Relaxed crystal structures

SbF5 (C2/c), relaxed in r2SCAN+rVV10:
{"group": "C2/c", "cell": {"a": 9.496, "b": 4.89, "c": 7.557, "beta": 113.87}, "sites": [["Sb", "4a", 0, 0, 0], ["F", "4e", 0, 0.1543, 0.25], ["F", "8f", 0.0925, 0.314, 0.959], ["F", "8f", 0.1924, 0.1523, 0.6382]]}

HgSb2F12 (R-3), relaxed in r2SCAN+rVV10:
{"group": "R-3", "cell": {"a": 5.069, "c": 28.204}, "sites": [["Hg", "3a", 0, 0, 0], ["Sb", "6c", 0, 0, 0.2415], ["F", "18f", 0.3832, 0.0286, 0.0471], ["F", "18f", 0.9793, 0.6578, 0.1241]]}

NaSbOF4 (C2/c), relaxed in r2SCAN+rVV10:
{"group": "C2/c", "cell": {"a": 9.065, "b": 6.577, "c": 7.314, "beta": 115.1}, "sites": [["Sb", "4a", 0, 0, 0], ["Na", "4e", 0, 0.451, 0.25], ["O", "4e", 0, 0.0863, 0.25], ["F", "8f", 0.0256, 0.2844, 0.9592], ["F", "8f", 0.2306, 0.0341, 0.6299]]}

RbSbOF4 (P21/m), relaxed in r2SCAN+rVV10:
{"group": "P2_1/m", "cell": {"a": 5.599, "b": 7.275, "c": 5.309, "beta": 89.88}, "sites": [["Sb", "2a", 0, 0, 0], ["Rb", "2e", 0.5154, 0.25, 0.4074], ["O", "2e", 0.03, 0.25, 0.1201], ["F", "4f", 0.2946, 0.9441, 0.1672], ["F", "4f", 0.8233, 0.9469, 0.3003]]}

RbSbOF4 (P4/m), relaxed in r2SCAN+rVV10:
{"group": "P4/m", "cell": {"a": 5.565, "c": 3.797}, "sites": [["Sb", "1a", 0, 0, 0], ["O", "1b", 0, 0, 0.5], ["Rb", "1d", 0.5, 0.5, 0.5], ["F", "4j", 0.2923, 0.1823, 0]]}

HgSbF7 (Pnma), relaxed in r2SCAN+rVV10:
{"group": "Pnma", "cell": {"a": 8.076, "b": 6.301, "c": 12.216}, "sites": [["Hg", "4c", 0.1178, 0.25, 0.2772], ["Sb", "4c", 0.1862, 0.25, 0.6292], ["F", "4c", 0.3756, 0.25, 0.2871], ["F", "4c", 0.2023, 0.25, 0.4751], ["F", "4c", 0.1765, 0.25, 0.7825], ["F", "8d", 0.3497, 0.4666, 0.6343], ["F", "8d", 1.0172, 0.46, 0.6204]]}

SbOF3 (P21/m), relaxed in r2SCAN+rVV10:
{"group": "P2_1/m", "cell": {"a": 5.792, "b": 3.91, "c": 6.725, "beta": 121.96}, "sites": [["Sb", "2e", 0.9285, 0.25, 0.1524], ["O", "2e", 0.0462, 0.25, 0.9078], ["F", "2e", 0.8178, 0.25, 0.3662], ["F", "2e", 0.2935, 0.25, 0.3888], ["F", "2e", 0.5681, 0.25, 0.8992]]}

Hg3Sb2O2F12 (R-3m), relaxed in r2SCAN+rVV10:
{"group": "R-3m", "cell": {"a": 7.281, "c": 22.057}, "sites": [["Hg", "9d", 0.5, 0, 0.5], ["Sb", "3a", 0, 0, 0], ["Sb", "3b", 0, 0, 0.5], ["O", "6c", 0, 0, 0.1683], ["F", "18h", 0.1213, 0.8787, 0.4497], ["F", "18h", 0.1234, 0.8766, 0.9508]]}

Sb3O4F7 (P21/m), relaxed in r2SCAN+rVV10:
{"group": "P2_1/m", "cell": {"a": 14.385, "b": 3.915, "c": 6.747, "beta": 110.9}, "sites": [["Sb", "2e", 0.1082, 0.25, 0.3426], ["Sb", "2e", 0.8387, 0.25, 0.9851], ["Sb", "2e", 0.474, 0.25, 0.1646], ["O", "2e", 0.9751, 0.25, 0.1542], ["O", "2e", 0.1541, 0.25, 0.0819], ["O", "2e", 0.8792, 0.25, 0.7167], ["O", "2e", 0.5168, 0.25, 0.8998], ["F", "2e", 0.0694, 0.25, 0.5802], ["F", "2e", 0.7985, 0.25, 0.2182], ["F", "2e", 0.241, 0.25, 0.5183], ["F", "2e", 0.7065, 0.25, 0.7982], ["F", "2e", 0.4336, 0.25, 0.3974], ["F", "2e", 0.6074, 0.25, 0.3361], ["F", "2e", 0.3422, 0.25, 0.9758]]}

Sb3O4F7 (P21/m), relaxed in r2SCAN+rVV10:
{"group": "P2_1/m", "cell": {"a": 28.759, "b": 3.915, "c": 6.75, "beta": 110.84}, "sites": [["Sb", "2e", 0.1215, 0.25, 0.521], ["Sb", "2e", 0.8519, 0.25, 0.8068], ["Sb", "2e", 0.9867, 0.25, 0.1636], ["Sb", "2e", 0.3044, 0.25, 0.3429], ["Sb", "2e", 0.4869, 0.25, 0.1644], ["Sb", "2e", 0.6696, 0.25, 0.9861], ["O", "2e", 0.0547, 0.25, 0.3358], ["O", "2e", 0.92, 0.25, 0.977], ["O", "2e", 0.1443, 0.25, 0.2601], ["O", "2e", 0.8724, 0.25, 0.5388], ["O", "2e", 0.0082, 0.25, 0.8984], ["O", "2e", 0.3258, 0.25, 0.0783], ["O", "2e", 0.5084, 0.25, 0.8999], ["O", "2e", 0.691, 0.25, 0.7214], ["F", "2e", 0.1024, 0.25, 0.7594], ["F", "2e", 0.8315, 0.25, 0.039], ["F", "2e", 0.1879, 0.25, 0.6957], ["F", "2e", 0.7859, 0.25, 0.6195], ["F", "2e", 0.9673, 0.25, 0.4012], ["F", "2e", 0.2842, 0.25, 0.5757], ["F", "2e", 0.3711, 0.25, 0.5143], ["F", "2e", 0.2385, 0.25, 0.1546], ["F", "2e", 0.4667, 0.25, 0.3972], ["F", "2e", 0.5536, 0.25, 0.3358], ["F", "2e", 0.421, 0.25, 0.9762], ["F", "2e", 0.6494, 0.25, 0.2189], ["F", "2e", 0.7363, 0.25, 0.1573], ["F", "2e", 0.6037, 0.25, 0.798]]}

Sb3O4F7 (P21/m), relaxed in r2SCAN+rVV10:
{"group": "P2_1/m", "cell": {"a": 13.407, "b": 3.909, "c": 15.274, "beta": 106.75}, "sites": [["Sb", "2e", 0.1008, 0.25, 0.0247], ["Sb", "2e", 0.1049, 0.25, 0.273], ["Sb", "2e", 0.097, 0.25, 0.7774], ["Sb", "2e", 0.6004, 0.25, 0.0249], ["Sb", "2e", 0.4347, 0.25, 0.611], ["Sb", "2e", 0.7671, 0.25, 0.4409], ["O", "2e", 0.0908, 0.25, 0.8989], ["O", "2e", 0.1045, 0.25, 0.1491], ["O", "2e", 0.9377, 0.25, 0.9854], ["O", "2e", 0.942, 0.25, 0.2341], ["O", "2e", 0.9342, 0.25, 0.7347], ["O", "2e", 0.438, 0.25, 0.9846], ["O", "2e", 0.2721, 0.25, 0.5698], ["O", "2e", 0.6043, 0.25, 0.3988], ["F", "2e", 0.2464, 0.25, 0.0595], ["F", "2e", 0.2491, 0.25, 0.3108], ["F", "2e", 0.242, 0.25, 0.8118], ["F", "2e", 0.0976, 0.25, 0.3936], ["F", "2e", 0.0912, 0.25, 0.6536], ["F", "2e", 0.7463, 0.25, 0.0615], ["F", "2e", 0.5981, 0.25, 0.1456], ["F", "2e", 0.5976, 0.25, 0.9027], ["F", "2e", 0.5789, 0.25, 0.6481], ["F", "2e", 0.4317, 0.25, 0.7319], ["F", "2e", 0.4275, 0.25, 0.4869], ["F", "2e", 0.9108, 0.25, 0.4785], ["F", "2e", 0.7572, 0.25, 0.5606], ["F", "2e", 0.7613, 0.25, 0.3171]]}
